Relaxed point defects in Cs3WAsSe3 (Pnma)

Each is one defect in a periodic cell, named by the atoms that it adds and removes. Nearby atoms may have rearranged, and its site needn't be the most stable one. Unless it was free, the lattice is the bulk crystal's, which may come from another functional.

One Se vacancy (As8Cs24Se23W8), relaxed in r2SCAN:
63
Lattice="-10.272 0 -10.3417 0 0 20.6835 20.5441 12.0024 10.3417" pbc="T T T"
Se -8.468 0.895 -5.365
Cs -4.833 0.544 -3.108
Se -2.178 3.001 -2.536
Cs 0.456 5.517 -2.124
Cs 6.589 9.162 -0.896
Se 3.367 7.128 -0.516
W -2.333 3.001 -0.18
Se -3.463 1.038 0.506
As -0.211 3.001 0.692
Cs 9.776 11.549 2.247
Se 7.235 9.016 2.676
Cs 4.619 6.52 3.005
Cs -1.45 3.001 4.329
As 5.094 3.001 4.468
W 2.86 3.001 4.934
Se 1.804 5.107 4.977
W 7.354 9 5.039
Se 8.456 7.036 5.758
As 5.221 9.007 5.879
Cs 11.731 9.039 6.13
Cs 5.439 5.457 7.233
Cs -4.682 0.465 7.379
Se -2.154 3.001 7.828
Cs 0.379 0.467 8.289
Cs 0.379 5.534 8.289
Cs 6.589 8.842 9.446
As 10.354 9.013 9.711
Se 3.298 6.955 9.891
Se 13.57 11.049 9.891
W -2.279 3.001 10.189
W 12.482 9.052 10.561
Se 6.809 4.964 10.848
Se -3.397 1.042 10.883
As -0.145 3.001 11.043
Cs 3.607 3.001 11.376
Cs 9.776 6.455 12.589
Cs 9.736 11.521 12.567
Se 12.335 9.015 12.918
Se 7.235 8.987 13.018
Cs 4.629 6.492 13.408
Cs 14.901 11.512 13.408
Cs -1.499 3.001 14.621
As 4.995 3.001 14.871
Se 1.74 1.044 15.022
Se 1.74 4.957 15.022
W 7.354 9.003 15.381
W 2.865 3.001 15.725
Se 8.477 7.05 16.096
Se 18.749 10.954 16.096
As 5.221 8.996 16.221
Cs 11.731 8.964 16.472
Cs 5.59 5.536 17.721
Se 3.005 3.001 18.083
Cs 0.456 0.485 18.56
As 10.354 8.99 20.053
Se 13.639 10.875 20.168
W 12.482 8.952 20.903
Se 6.875 4.959 21.225
Cs 3.624 3.001 21.619
Cs 9.736 6.482 22.909
Se 12.335 8.989 23.26
Cs 14.891 11.483 23.688
Se 18.728 10.967 26.441
